Relaxed point defects in SbCsAl2Te2 (P-4m2)

Each is one defect in a periodic cell, named by the atoms that it adds and removes. Nearby atoms may have rearranged, and its site needn't be the most stable one. Unless it was free, the lattice is the bulk crystal's, which may come from another functional.

Al in place of one Te atom (Al17Cs8Sb8Te15, charge +4, atomic moments summing to 0.6 μB), relaxed in r2SCAN+rVV10:
48
Lattice="-8.6165 -8.6165 0 8.6165 -8.6165 0 0 -8.6165 10.9621" pbc="T T T"
Sb 0.006 -4.351 0.02
Sb 4.28 -4.363 0.007
Sb 0.042 -8.611 0.093
Sb 4.262 -8.618 0.081
Al -0.232 -15.065 1.402
Al -4.057 -6.456 1.37
Al -4.207 -10.821 1.491
Al -0.104 -2.188 1.499
Al 0.045 -10.787 1.607
Al 4.263 -10.786 1.602
Al 4.244 -6.457 1.612
Al 0.062 -6.448 1.621
Al -6.467 -7.866 1.78
Te -6.457 -10.359 2.971
Te -2.165 -15.122 3.138
Te -2.149 -10.781 3.122
Te 6.453 -10.787 3.122
Te -2.154 -6.512 3.135
Te 2.158 -10.913 3.183
Te 2.154 -6.283 3.215
Cs -0.012 -12.946 5.547
Cs 0.046 -8.622 5.511
Cs 4.259 -8.615 5.517
Cs -0.018 -21.469 5.575
Cs -0.062 -17.229 5.613
Cs 4.359 -17.214 5.635
Cs 4.325 -12.939 5.567
Cs -4.298 -12.849 5.576
Te 2.141 -19.373 7.893
Te -6.465 -15.07 7.857
Te 2.143 -15.088 7.877
Te -2.189 -15.031 7.886
Te 6.496 -15.036 7.884
Te 2.145 -10.8 7.863
Te -2.097 -10.733 7.937
Te -2.211 -19.329 7.953
Al -6.481 -17.241 9.315
Al -2.179 -21.522 9.45
Al 2.139 -21.548 9.388
Al 2.145 -17.226 9.434
Al 6.305 -17.162 9.383
Al -2 -17.146 9.394
Al 2.136 -12.938 9.413
Al -2.147 -12.901 9.451
Sb -4.29 -17.296 10.873
Sb -0.043 -8.665 10.879
Sb 0.011 -21.503 10.953
Sb 4.274 -21.503 10.95

Al in place of one Cs atom (Al17Cs7Sb8Te16, charge +2), relaxed in r2SCAN+rVV10:
48
Lattice="-8.6165 -8.6165 0 8.6165 -8.6165 0 0 -8.6165 10.9621" pbc="T T T"
Sb -0.004 -8.619 0.016
Sb -4.516 -8.614 0.1
Sb 4.517 -8.614 0.109
Al 0.004 -15.125 1.489
Al 0 -10.859 1.499
Al -4.38 -10.841 1.522
Al 4.382 -10.845 1.523
Al -4.374 -6.389 1.525
Al 0 -6.374 1.492
Al 4.384 -6.384 1.525
Al 0.008 -2.106 1.49
Te -2.165 -10.782 3
Te 2.168 -10.787 3.002
Te -2.158 -6.458 3.001
Te 2.165 -6.452 2.998
Te -2.103 -15.071 3.071
Te 2.114 -15.08 3.07
Te -6.502 -10.775 3.076
Te 6.513 -10.78 3.066
Cs -4.309 -12.933 5.343
Cs 4.31 -12.922 5.343
Cs -4.379 -8.618 5.301
Cs 4.387 -8.616 5.298
Cs 0.008 -21.456 5.402
Cs 0.009 -13.012 5.4
Cs 0.011 -8.619 5.38
Te -6.387 -15.061 7.733
Te 6.385 -15.058 7.726
Te -2.223 -10.791 7.724
Te 2.231 -10.794 7.72
Te -2.075 -19.181 7.838
Te 2.087 -19.187 7.843
Te -2.085 -15.282 7.831
Te 2.095 -15.285 7.842
Al 0.002 -17.23 8.136
Al -2.113 -21.564 9.328
Al 2.112 -21.562 9.333
Al -6.483 -17.238 9.281
Al 6.473 -17.233 9.282
Al -2.112 -12.905 9.325
Al 2.11 -12.902 9.329
Al -2.396 -17.229 9.621
Al 2.39 -17.236 9.633
Sb -4.303 -12.926 10.819
Sb 4.31 -12.923 10.818
Sb -0.002 -8.616 10.833
Sb -0.001 -21.585 10.887
Sb -0.001 -12.877 10.886

Al in place of one Cs atom (Al17Cs7Sb8Te16, charge +1, atomic moments summing to 0.4 μB), relaxed in r2SCAN+rVV10:
48
Lattice="-8.6165 -8.6165 0 8.6165 -8.6165 0 0 -8.6165 10.9621" pbc="T T T"
Sb -4.455 -8.616 0.058
Sb 4.449 -8.617 0.061
Al 0.005 -15.114 1.498
Al -4.354 -10.818 1.53
Al 0.004 -10.821 1.47
Al 4.358 -10.821 1.528
Al -4.354 -6.416 1.531
Al 0.002 -6.41 1.467
Al 4.358 -6.413 1.529
Al 0.006 -2.12 1.5
Te -2.144 -10.769 3.016
Te 2.153 -10.774 3.017
Te -2.143 -6.469 3.014
Te 2.149 -6.465 3.014
Te -2.117 -15.086 3.069
Te 2.125 -15.095 3.074
Te -6.489 -10.765 3.076
Te 6.498 -10.766 3.069
Cs 4.41 -8.616 5.349
Cs 0.004 -21.441 5.414
Cs 0.005 -13.026 5.411
Cs -4.305 -12.928 5.364
Cs 4.312 -12.926 5.364
Cs -4.395 -8.617 5.352
Cs 0.007 -8.617 5.406
Te -2.114 -19.296 7.843
Te 2.124 -19.3 7.837
Te -2.124 -15.173 7.841
Te 2.133 -15.167 7.836
Te -6.409 -15.072 7.752
Te 6.415 -15.071 7.751
Te -2.195 -10.775 7.753
Te 2.204 -10.776 7.75
Al -0.002 -17.231 7.875
Al -6.483 -17.233 9.307
Al 6.474 -17.231 9.309
Al -2.142 -21.576 9.355
Al 2.14 -21.575 9.352
Al -2.142 -12.891 9.352
Al 2.14 -12.891 9.35
Al -2.349 -17.233 9.523
Al 2.343 -17.233 9.516
Sb 0.002 -21.582 10.893
Sb -0.001 -17.232 10.89
Sb -4.307 -12.928 10.874
Sb 0.002 -12.88 10.891
Sb 4.308 -12.923 10.874
Sb -0.002 -8.617 10.861

Te in place of one Sb atom (Al32Cs16Sb15Te33, charge +1), relaxed in r2SCAN+rVV10:
96
Lattice="8.6165 8.6165 -10.9621 8.6165 -8.6165 -10.9621 -8.6165 8.6165 -10.9621" pbc="T T T"
Te 6.474 6.489 -29.796
Te 6.474 10.743 -29.795
Cs 8.617 4.299 -27.389
Cs 4.305 8.616 -27.398
Te 6.46 6.462 -25.033
Al 2.175 4.324 -23.471
Al 6.469 4.31 -23.473
Al 10.76 4.311 -23.473
Al 2.156 8.618 -23.472
Al 6.463 8.617 -23.471
Al 2.175 12.911 -23.471
Te -0.002 0.001 -21.914
Sb 4.315 -0.001 -21.891
Sb 8.615 -0.001 -21.916
Sb 12.915 0 -21.891
Sb 4.318 4.321 -21.921
Sb 8.615 4.31 -21.918
Sb 4.308 8.616 -21.925
Sb 8.614 8.616 -21.921
Sb 4.318 12.911 -21.921
Al 4.32 2.176 -20.375
Al 8.616 2.157 -20.374
Al 12.913 2.176 -20.375
Al 0 6.47 -20.368
Al 4.309 6.472 -20.369
Al 8.616 6.465 -20.373
Al 0 10.766 -20.367
Al 4.309 10.761 -20.37
Al 0 2.241 -20.341
Al 0 14.994 -20.342
Te 6.459 -2.154 -18.809
Te 10.772 -2.155 -18.81
Te 2.142 -2.128 -18.833
Te 2.142 2.127 -18.833
Te 6.459 2.149 -18.811
Te 10.773 2.15 -18.811
Te -2.152 6.454 -18.818
Te 2.152 6.454 -18.818
Te 6.461 6.459 -18.815
Te 10.771 6.459 -18.815
Te -2.153 10.779 -18.818
Te 2.152 10.778 -18.818
Cs 8.617 -0.001 -16.453
Cs 4.305 4.31 -16.453
Cs 8.617 4.303 -16.469
Cs 4.3 8.616 -16.474
Cs 4.305 12.923 -16.452
Cs 0.001 0 -16.407
Cs 4.313 0 -16.436
Cs 0.001 4.316 -16.428
Cs 0.001 8.616 -16.45
Te 2.156 -2.154 -14.072
Te 6.464 -2.153 -14.078
Te 10.771 -2.153 -14.079
Te -2.156 2.155 -14.071
Te 2.157 2.155 -14.072
Te 6.463 2.156 -14.078
Te 10.771 2.156 -14.079
Te -2.161 6.465 -14.067
Te 2.163 6.465 -14.067
Te 6.491 6.472 -14.053
Te 10.742 6.473 -14.053
Te -2.161 10.769 -14.066
Te 2.162 10.769 -14.065
Al 6.437 -4.292 -12.508
Al 2.149 0 -12.509
Al 6.455 0.001 -12.509
Al -2.147 4.308 -12.512
Al 2.143 4.307 -12.512
Al 6.437 4.295 -12.509
Al -6.387 8.617 -12.542
Al -2.153 8.617 -12.511
Al 2.149 8.616 -12.512
Al 6.382 8.617 -12.543
Sb 4.295 -4.295 -10.958
Sb 8.615 -4.292 -10.992
Sb 4.304 0.001 -10.962
Sb 8.614 0.002 -10.966
Sb -0.002 4.305 -10.956
Sb 4.295 4.296 -10.959
Sb 8.615 4.294 -10.992
Al 4.307 -2.144 -9.407
Al 4.306 2.145 -9.407
Al -0.001 2.151 -9.411
Al -4.297 6.439 -9.412
Al 4.295 6.44 -9.412
Al -0.001 6.457 -9.411
Te -2.155 2.154 -7.853
Te 2.154 2.155 -7.853
Cs 4.312 -4.307 -5.491
Cs 0 0 -5.532
Cs 4.317 0 -5.512
Cs 0 4.313 -5.505
Cs 4.312 4.306 -5.49
Te -2.126 2.146 -3.09
Te 2.125 2.146 -3.09

One Cs vacancy (Al32Cs15Sb16Te32, charge -1), relaxed in r2SCAN+rVV10:
95
Lattice="8.6165 8.6165 -10.9621 8.6165 -8.6165 -10.9621 -8.6165 8.6165 -10.9621" pbc="T T T"
Te 6.466 6.508 -29.795
Te 6.466 10.726 -29.795
Cs 4.341 4.34 -27.413
Cs 8.617 4.469 -27.437
Cs 4.47 8.617 -27.386
Te 6.505 6.467 -25.017
Te 10.729 6.467 -25.018
Al 2.157 4.316 -23.469
Al 6.467 4.328 -23.468
Al 10.767 4.328 -23.468
Al 2.162 8.617 -23.467
Al 6.483 8.617 -23.474
Al 2.158 12.92 -23.469
Sb 8.617 0.001 -21.923
Sb 0.001 4.295 -21.921
Sb 4.313 4.305 -21.922
Sb 8.618 4.298 -21.906
Sb 12.922 4.304 -21.922
Sb 0.001 8.616 -21.921
Sb 4.32 8.617 -21.922
Sb 0.001 12.939 -21.92
Al 0.001 2.133 -20.37
Al 8.617 2.147 -20.36
Al 4.291 2.15 -20.376
Al 12.943 2.151 -20.376
Al 0.001 6.454 -20.378
Al 4.302 6.46 -20.376
Al 8.617 6.455 -20.365
Al 0.001 10.779 -20.379
Al 4.302 10.774 -20.376
Al 0.002 15.102 -20.37
Te 2.153 -2.111 -18.831
Te 6.452 -2.138 -18.814
Te 10.783 -2.138 -18.813
Te 2.152 2.11 -18.832
Te 6.451 2.136 -18.813
Te 10.783 2.137 -18.813
Te -2.148 6.451 -18.814
Te 2.149 6.45 -18.813
Te 6.455 6.453 -18.809
Te -2.147 10.778 -18.814
Te 2.149 10.779 -18.814
Cs 4.278 -4.276 -16.452
Cs 8.617 -4.291 -16.456
Cs 0.002 4.148 -16.474
Cs 4.277 4.277 -16.451
Cs 8.617 4.293 -16.455
Cs 0 8.617 -16.457
Cs 4.15 0.002 -16.424
Cs 8.617 0.001 -16.446
Cs -4.276 4.278 -16.449
Cs -4.29 8.616 -16.448
Cs 4.294 8.616 -16.446
Te 6.453 -2.147 -14.073
Te 10.781 -2.147 -14.073
Te -2.111 2.153 -14.054
Te 2.111 2.152 -14.055
Te 6.454 2.151 -14.073
Te 10.781 2.15 -14.072
Te -2.136 6.451 -14.073
Te 2.139 6.451 -14.073
Te 6.457 6.456 -14.077
Te -2.137 10.784 -14.072
Te 2.139 10.785 -14.071
Al 6.461 -4.301 -12.507
Al 2.135 0 -12.512
Al 6.456 0.002 -12.504
Al -2.149 4.292 -12.506
Al 2.151 4.292 -12.507
Al 6.462 4.304 -12.506
Al -6.454 8.617 -12.518
Al -2.146 8.617 -12.524
Al 2.147 8.617 -12.524
Al 6.456 8.618 -12.518
Sb 4.298 0.001 -10.959
Sb -4.303 4.313 -10.959
Sb 4.306 4.314 -10.96
Sb -4.297 8.618 -10.975
Sb 4.298 8.618 -10.975
Sb 0.001 0.001 -10.935
Sb 0.002 4.32 -10.944
Al 4.315 -2.157 -9.414
Al 0.001 2.162 -9.403
Al 4.316 2.158 -9.414
Al -4.325 6.468 -9.415
Al 0.001 6.471 -9.398
Al 4.326 6.468 -9.415
Te 2.163 -2.163 -7.847
Te -2.161 2.16 -7.847
Te 2.163 2.16 -7.848
Cs 0.001 0 -5.489
Te 2.161 -2.16 -3.116
Te -2.159 2.163 -3.116
Te 2.161 2.163 -3.115
Sb 0.001 0.001 -0.022

Sb in place of one Te atom (Al32Cs16Sb17Te31, charge -1), relaxed in r2SCAN+rVV10:
96
Lattice="8.6165 8.6165 -10.9621 8.6165 -8.6165 -10.9621 -8.6165 8.6165 -10.9621" pbc="T T T"
Te 10.771 6.415 -29.783
Te 6.461 6.455 -29.782
Te 6.441 10.769 -29.785
Cs 4.31 4.307 -27.398
Cs 8.618 4.313 -27.408
Te 6.467 6.463 -25.03
Al 6.441 4.309 -23.458
Al 10.77 4.312 -23.467
Al 2.153 8.615 -23.466
Al 6.458 8.617 -23.47
Al 2.154 12.927 -23.466
Al 2.153 4.303 -23.433
Sb -0.004 0.045 -21.892
Sb 4.312 0.045 -21.893
Sb 8.614 0.007 -21.925
Sb 12.926 0.007 -21.925
Sb -0.004 4.263 -21.892
Sb 4.312 4.264 -21.893
Sb 8.613 4.301 -21.926
Sb 12.926 4.301 -21.924
Sb -0.002 8.608 -21.916
Sb 4.308 8.607 -21.917
Sb 8.614 8.611 -21.919
Sb -0.001 12.934 -21.916
Al 8.61 2.154 -20.362
Al 12.93 2.154 -20.361
Al 0.008 6.438 -20.383
Al 4.301 6.438 -20.383
Al 8.613 6.453 -20.376
Al 0.003 10.771 -20.379
Al 4.306 10.77 -20.38
Al 0.007 15.104 -20.382
Al 0.118 2.154 -20.239
Al 4.194 2.154 -20.24
Te 6.464 -2.162 -18.821
Te 10.771 -2.154 -18.818
Te 6.485 2.153 -18.82
Te 10.769 2.154 -18.819
Te -2.155 6.466 -18.821
Te 2.155 6.505 -18.821
Te 6.464 6.467 -18.821
Te 10.77 6.459 -18.818
Te -2.153 10.769 -18.816
Te 2.155 10.77 -18.815
Te 6.462 10.769 -18.816
Sb 2.157 2.151 -18.623
Cs 0.002 0.003 -16.469
Cs 4.309 0.004 -16.468
Cs 0.003 4.304 -16.468
Cs 4.309 4.304 -16.468
Cs 4.31 -4.303 -16.445
Cs 8.617 -4.309 -16.435
Cs 8.612 0.002 -16.449
Cs 12.93 0.001 -16.449
Cs 8.613 4.306 -16.449
Cs -4.306 8.617 -16.435
Cs 0.002 8.61 -16.445
Cs 4.31 8.611 -16.445
Te 2.155 -2.15 -14.064
Te 6.459 -2.153 -14.066
Te 10.771 -2.16 -14.056
Te -2.149 2.155 -14.065
Te 2.155 2.154 -14.056
Te 6.458 2.155 -14.062
Te 10.772 2.155 -14.067
Te -2.149 6.463 -14.067
Te 2.155 6.459 -14.065
Te 6.459 6.464 -14.066
Te -2.147 10.771 -14.07
Te 2.155 10.772 -14.072
Te 6.457 10.771 -14.068
Al 6.482 -4.307 -12.494
Al 2.153 0.007 -12.504
Al 6.464 0 -12.506
Al -2.158 4.309 -12.508
Al 2.153 4.302 -12.504
Al 6.465 4.31 -12.506
Al -6.463 8.623 -12.472
Al -2.174 8.617 -12.495
Al 2.154 8.614 -12.506
Al 6.482 8.617 -12.494
Sb 4.308 -0.005 -10.956
Sb -4.308 4.318 -10.954
Sb -0.002 4.314 -10.957
Sb 4.308 4.313 -10.956
Al 4.311 -2.163 -9.413
Al -0.002 2.154 -9.416
Al 4.311 2.154 -9.415
Al -4.315 6.488 -9.42
Al -0.002 6.472 -9.413
Al 4.312 6.472 -9.413
Te 2.154 2.153 -7.857
Cs 4.314 -4.31 -5.486
Cs 0 0.001 -5.473
Te 2.155 -2.147 -3.094
Te 2.155 2.155 -3.099
